Relaxed structures: Im-3m Li(100) on Pm-3n Mo3Ga(100)

10 cells of Li(100) on 5 of Mo3Ga(100), with [013] along [012]; the film is strained by +0.4% and +0.4% in the plane and −0.6% along its normal. The learned potential PET-MAD placed the film on the substrate, for up to three pairs of terminations. DFT then relaxed up to 6 Å on each side of the interface, with the rest of the substrate held and the rest of the film rigid, and the same atoms of each slab alone.

The interface (Ga25Li70Mo75), relaxed in r2SCAN+rVV10:
170
Lattice="4.9352 9.8703 0 -9.8703 4.9352 0 0 0 35.84" pbc="T T F"
Mo -0.024 2.463 6.503
Mo -4.959 7.398 6.503
Mo -0.024 7.398 6.503
Mo -4.959 12.334 6.503
Mo -0.024 12.334 6.503
Ga 0.001 -0.001 7.525
Ga -4.934 4.934 7.525
Ga 0.001 4.934 7.525
Ga -4.934 9.87 7.525
Ga 0.001 9.87 7.525
Mo -2.464 1.248 7.671
Mo -2.464 3.688 7.669
Mo -7.399 6.183 7.671
Mo -2.464 6.183 7.671
Mo 2.471 6.183 7.671
Mo -7.399 8.624 7.669
Mo -2.464 8.624 7.669
Mo 2.471 8.624 7.669
Mo -2.464 11.118 7.671
Mo -2.464 13.559 7.669
Mo -4.933 2.469 8.8
Mo 0.002 2.469 8.8
Mo -4.933 7.404 8.8
Mo 0.002 7.404 8.8
Mo -4.933 12.339 8.8
Mo -8.643 4.937 10.049
Mo -6.162 4.936 10.045
Mo -3.708 4.937 10.049
Mo -1.227 4.936 10.045
Mo 1.227 4.937 10.049
Mo -6.162 9.871 10.045
Mo -3.708 9.872 10.049
Mo -1.227 9.871 10.045
Mo 1.227 9.872 10.049
Mo 3.708 9.871 10.045
Ga -2.465 2.469 10.091
Ga -7.4 7.404 10.091
Ga -2.465 7.404 10.091
Ga 2.47 7.404 10.091
Ga -2.465 12.339 10.091
Mo -4.933 2.467 11.318
Mo 0.002 2.467 11.318
Mo -4.933 7.402 11.318
Mo 0.002 7.402 11.318
Mo -4.933 12.337 11.318
Ga 0 0 12.522
Mo -2.468 1.234 12.522
Mo -7.403 3.701 12.522
Mo -2.468 3.701 12.522
Ga -4.935 4.935 12.522
Ga 0 4.935 12.522
Mo -7.403 6.169 12.522
Mo -2.468 6.169 12.522
Mo 2.468 6.169 12.522
Mo -7.403 8.636 12.522
Mo -2.468 8.636 12.522
Mo 2.468 8.636 12.522
Ga -4.935 9.87 12.522
Ga 0 9.87 12.522
Mo -2.468 11.104 12.522
Mo -4.935 2.47 13.806
Mo 0 2.467 13.806
Mo -4.932 7.401 13.804
Mo -0.001 7.402 13.803
Mo -4.931 12.338 13.801
Ga 2.467 7.408 14.942
Ga -2.465 2.465 14.962
Mo -8.646 4.93 14.987
Mo -6.161 4.936 14.983
Mo -3.703 4.934 14.983
Mo -1.22 4.937 14.974
Mo 1.233 4.931 14.975
Ga -7.401 7.403 14.958
Ga -2.465 7.407 14.957
Mo -6.159 9.872 14.986
Mo -3.708 9.868 14.987
Mo -1.227 9.876 14.993
Mo 1.226 9.871 14.992
Mo 3.708 9.876 14.991
Ga -2.466 12.336 14.961
Mo -4.931 2.467 16.293
Mo 0.009 2.465 16.305
Mo -4.931 7.412 16.296
Mo -0.001 7.411 16.302
Mo -4.939 12.331 16.29
Mo -2.425 3.719 17.347
Mo -7.417 6.149 17.347
Mo -2.45 6.147 17.342
Mo 2.47 6.154 17.303
Mo 2.455 8.662 17.329
Mo -7.4 3.729 17.355
Ga -4.916 4.939 17.433
Ga 0.031 4.942 17.438
Mo -7.384 8.656 17.363
Mo -2.464 8.653 17.369
Mo -2.494 11.092 17.368
Mo 2.459 11.083 17.382
Ga -4.941 9.866 17.478
Ga -0.022 9.877 17.47
Ga 4.916 9.858 17.477
Li -4.949 2.499 18.881
Li 0.054 2.475 18.883
Li -4.933 7.405 18.883
Li 0.219 7.457 18.921
Li -4.995 12.236 18.859
Li -3.447 4.825 19.723
Li -6.177 5.056 19.707
Li -0.67 4.97 19.94
Li -8.756 5.09 19.863
Li 1.062 10 19.867
Li 3.394 9.148 20.027
Li -1.529 9.973 19.957
Li 2.528 5.742 20.094
Li -2.317 7.309 20.058
Li -4.247 9.779 20.131
Li -2.655 12.514 20.156
Li -2.19 2.361 20.315
Li -7.417 7.692 20.289
Li -4.932 3.187 21.605
Li -4.683 6.583 21.668
Li 0.796 7.604 22.143
Li -5.263 12.27 22.253
Li -0.176 0.936 22.401
Li 0.564 4.091 22.465
Li -2.615 4.722 22.549
Li -6.924 5.136 22.525
Li -5.903 8.961 22.59
Li -2.435 8.296 22.654
Li 1.43 10.862 22.653
Li -2.08 11.409 22.683
Li -1.506 2.74 24.373
Li -4.961 3.234 24.373
Li 2.442 5.701 24.373
Li -1.012 6.195 24.373
Li -4.467 6.689 24.373
Li -7.922 7.182 24.373
Li 2.936 9.156 24.373
Li -0.519 9.65 24.373
Li -3.974 10.143 24.373
Li -3.48 13.598 24.373
Li -0.025 0.769 26.047
Li 0.468 4.224 26.047
Li -2.986 4.718 26.047
Li -6.441 5.211 26.047
Li 0.962 7.679 26.047
Li -2.493 8.172 26.047
Li -5.947 8.666 26.047
Li 1.456 11.133 26.047
Li -1.999 11.627 26.047
Li -5.454 12.12 26.047
Li -1.503 2.75 27.709
Li -4.958 3.243 27.709
Li 2.445 5.711 27.709
Li -1.009 6.205 27.709
Li -4.464 6.698 27.709
Li -7.919 7.192 27.709
Li 2.939 9.166 27.709
Li -0.516 9.659 27.709
Li -3.97 10.153 27.709
Li -3.477 13.607 27.709
Li -0.022 0.777 29.546
Li 0.472 4.231 29.546
Li -2.983 4.725 29.546
Li -6.437 5.218 29.546
Li 0.966 7.686 29.546
Li -2.489 8.18 29.546
Li -5.944 8.673 29.546
Li 1.459 11.141 29.546
Li -1.996 11.634 29.546
Li -5.45 12.128 29.546

The strained slab of Im-3m Li(100) alone (Li70), relaxed in r2SCAN+rVV10:
70
Lattice="4.9352 9.8703 0 -9.8703 4.9352 0 0 0 24" pbc="T T F"
Li -0.009 0.778 6.825
Li 0.485 4.233 6.825
Li -2.97 4.726 6.825
Li -6.425 5.22 6.825
Li 0.978 7.687 6.825
Li -2.477 8.181 6.825
Li -5.931 8.674 6.825
Li 1.472 11.142 6.825
Li -1.983 11.635 6.825
Li -5.438 12.129 6.825
Li -1.491 2.751 8.663
Li -4.945 3.244 8.663
Li 2.458 5.712 8.663
Li -0.997 6.205 8.663
Li -4.452 6.699 8.663
Li -7.906 7.192 8.663
Li 2.951 9.166 8.663
Li -0.503 9.66 8.663
Li -3.958 10.153 8.663
Li -3.465 13.608 8.663
Li -0.012 0.771 10.325
Li 0.482 4.226 10.325
Li -2.973 4.719 10.325
Li -6.427 5.213 10.325
Li 0.975 7.681 10.325
Li -2.479 8.174 10.325
Li -5.934 8.668 10.325
Li 1.469 11.135 10.325
Li -1.986 11.629 10.325
Li -5.44 12.122 10.325
Li -1.493 2.742 12.001
Li -4.948 3.236 12.001
Li 2.455 5.703 12.001
Li -0.999 6.197 12.001
Li -4.454 6.69 12.001
Li -7.909 7.184 12.001
Li 2.949 9.158 12.001
Li -0.506 9.651 12.001
Li -3.96 10.145 12.001
Li -3.467 13.599 12.001
Li -0.012 0.771 13.676
Li 0.482 4.226 13.676
Li -2.973 4.719 13.676
Li -6.428 5.213 13.676
Li 0.975 7.68 13.676
Li -2.479 8.174 13.676
Li -5.934 8.667 13.676
Li 1.469 11.135 13.676
Li -1.986 11.628 13.676
Li -5.441 12.122 13.676
Li -1.49 2.752 15.337
Li -4.944 3.245 15.337
Li 2.458 5.713 15.337
Li -0.996 6.206 15.337
Li -4.451 6.7 15.337
Li -7.905 7.193 15.337
Li 2.952 9.167 15.337
Li -0.503 9.661 15.337
Li -3.957 10.154 15.337
Li -3.464 13.609 15.337
Li -0.009 0.778 17.175
Li 0.485 4.233 17.175
Li -2.97 4.727 17.175
Li -6.424 5.22 17.175
Li 0.979 7.688 17.175
Li -2.476 8.181 17.175
Li -5.931 8.675 17.175
Li 1.472 11.142 17.175
Li -1.982 11.636 17.175
Li -5.437 12.129 17.175

The interface (Ga25Li70Mo75), relaxed in r2SCAN+rVV10:
170
Lattice="4.9352 9.8703 0 -9.8703 4.9352 0 0 0 35.84" pbc="T T F"
Ga -2.473 2.466 6.894
Ga -7.408 7.401 6.894
Ga -2.473 7.401 6.894
Ga 2.462 7.401 6.894
Ga -2.473 12.336 6.894
Mo -8.643 4.93 7.245
Mo -6.165 4.935 7.245
Mo -3.707 4.93 7.245
Mo -1.229 4.935 7.245
Mo 1.228 4.93 7.245
Mo -6.164 9.87 7.245
Mo -3.707 9.865 7.245
Mo -1.229 9.87 7.245
Mo 1.228 9.865 7.245
Mo 3.706 9.87 7.245
Mo -0.003 2.465 8.104
Mo -4.938 7.4 8.104
Mo -0.003 7.4 8.104
Mo -4.938 12.335 8.104
Mo -0.003 12.335 8.104
Mo -2.468 1.244 9.439
Mo -2.467 3.691 9.438
Mo -7.403 6.18 9.439
Mo -2.468 6.18 9.439
Mo 2.467 6.18 9.439
Mo -7.403 8.626 9.438
Mo -2.467 8.626 9.438
Mo 2.468 8.626 9.438
Mo -2.468 11.115 9.439
Mo -2.467 13.561 9.438
Ga 0.001 0 9.538
Ga -4.934 4.935 9.538
Ga 0.001 4.935 9.538
Ga -4.934 9.87 9.538
Ga 0.001 9.87 9.538
Mo -4.936 2.467 10.651
Mo 0 2.467 10.651
Mo -4.936 7.403 10.651
Mo -0.001 7.403 10.651
Mo -4.936 12.338 10.651
Ga -2.468 2.468 11.9
Mo -8.636 4.935 11.9
Mo -6.169 4.935 11.9
Mo -3.701 4.935 11.9
Mo -1.234 4.935 11.9
Mo 1.234 4.935 11.9
Ga -7.403 7.403 11.9
Ga -2.468 7.403 11.9
Ga 2.468 7.403 11.9
Mo -6.169 9.87 11.9
Mo -3.701 9.87 11.9
Mo -1.234 9.87 11.9
Mo 1.234 9.87 11.9
Mo 3.701 9.87 11.9
Ga -2.468 12.338 11.9
Mo -4.935 2.469 13.119
Mo 0 2.466 13.116
Mo -4.935 7.404 13.123
Mo 0 7.404 13.117
Mo -4.936 12.338 13.119
Ga 0 4.937 14.343
Ga -0.001 0 14.359
Mo -2.469 1.243 14.366
Mo -2.47 3.692 14.366
Ga -4.935 4.938 14.354
Mo -7.402 6.176 14.361
Mo -2.47 6.176 14.364
Mo 2.469 6.179 14.363
Mo -7.401 8.632 14.366
Mo -2.47 8.635 14.365
Mo 2.468 8.632 14.365
Ga -4.936 9.872 14.354
Ga -0.003 9.872 14.354
Mo -2.469 11.117 14.368
Mo -2.468 13.565 14.37
Mo -4.937 2.471 15.598
Mo -0.004 2.47 15.591
Mo -4.938 7.406 15.606
Mo 0 7.404 15.595
Mo -4.935 12.34 15.598
Mo -8.636 4.928 16.807
Mo -6.167 4.944 16.796
Mo -3.699 4.917 16.799
Mo -1.242 4.936 16.773
Mo 1.233 4.925 16.777
Mo -6.17 9.884 16.802
Mo -3.698 9.867 16.791
Mo -1.235 9.892 16.802
Mo 1.235 9.861 16.792
Mo 3.7 9.878 16.811
Ga -2.471 2.47 16.905
Ga -7.399 7.399 16.875
Ga -2.472 7.407 16.87
Ga 2.462 7.395 16.884
Ga -2.473 12.336 16.917
Mo -0.001 2.432 17.938
Mo -4.937 2.495 17.946
Mo -0.009 7.473 17.943
Mo -4.931 7.447 17.966
Mo -4.945 12.421 17.953
Li -2.445 6.141 19.049
Li -7.43 6.184 19.123
Li 2.433 8.619 19.13
Li -7.466 8.654 19.068
Li -2.418 8.662 19.11
Li -2.447 1.236 19.165
Li -7.384 3.727 19.183
Li 2.477 6.205 19.2
Li -2.492 3.663 19.299
Li -2.481 11.122 19.26
Li -0.021 4.975 19.353
Li -4.944 4.99 19.513
Li -4.923 9.894 19.462
Li 0.071 9.92 19.533
Li -0.035 0.022 19.692
Li 0.237 2.824 20.841
Li 0.024 7.176 20.852
Li -5.91 7.634 20.964
Li -5.28 12.294 20.982
Li -4.844 2.441 21.182
Li -3.171 7.306 21.215
Li -2.717 12.603 21.782
Li -2.05 1.733 21.993
Li -1.591 4.997 22.016
Li 2.128 5.012 21.958
Li -8.123 5.877 22.025
Li 2.266 8.535 22.002
Li -1.119 9.366 22.02
Li -4.952 5.342 22.225
Li -4.279 9.688 22.184
Li 0.056 3.348 23.928
Li -3.399 3.842 23.928
Li -6.853 4.335 23.928
Li 0.549 6.803 23.928
Li -2.905 7.296 23.928
Li -6.36 7.79 23.928
Li 4.497 9.764 23.928
Li 1.043 10.257 23.928
Li -2.412 10.751 23.928
Li -5.866 11.244 23.928
Li -1.918 1.871 25.603
Li 2.03 4.832 25.603
Li -1.424 5.325 25.603
Li -4.879 5.819 25.603
Li -8.333 6.312 25.603
Li 2.524 8.287 25.603
Li -0.931 8.78 25.603
Li -4.385 9.274 25.603
Li -0.437 12.235 25.603
Li -3.892 12.728 25.603
Li 0.059 3.358 27.264
Li -3.396 3.851 27.264
Li -6.85 4.345 27.264
Li 0.553 6.812 27.264
Li -2.902 7.306 27.264
Li -6.357 7.799 27.264
Li 4.501 9.773 27.264
Li 1.046 10.267 27.264
Li -2.409 10.76 27.264
Li -5.863 11.254 27.264
Li -1.914 1.878 29.101
Li 2.034 4.839 29.101
Li -1.421 5.333 29.101
Li -4.875 5.826 29.101
Li -8.33 6.32 29.101
Li 2.527 8.294 29.101
Li -0.927 8.787 29.101
Li -4.382 9.281 29.101
Li -0.434 12.242 29.101
Li -3.888 12.736 29.101
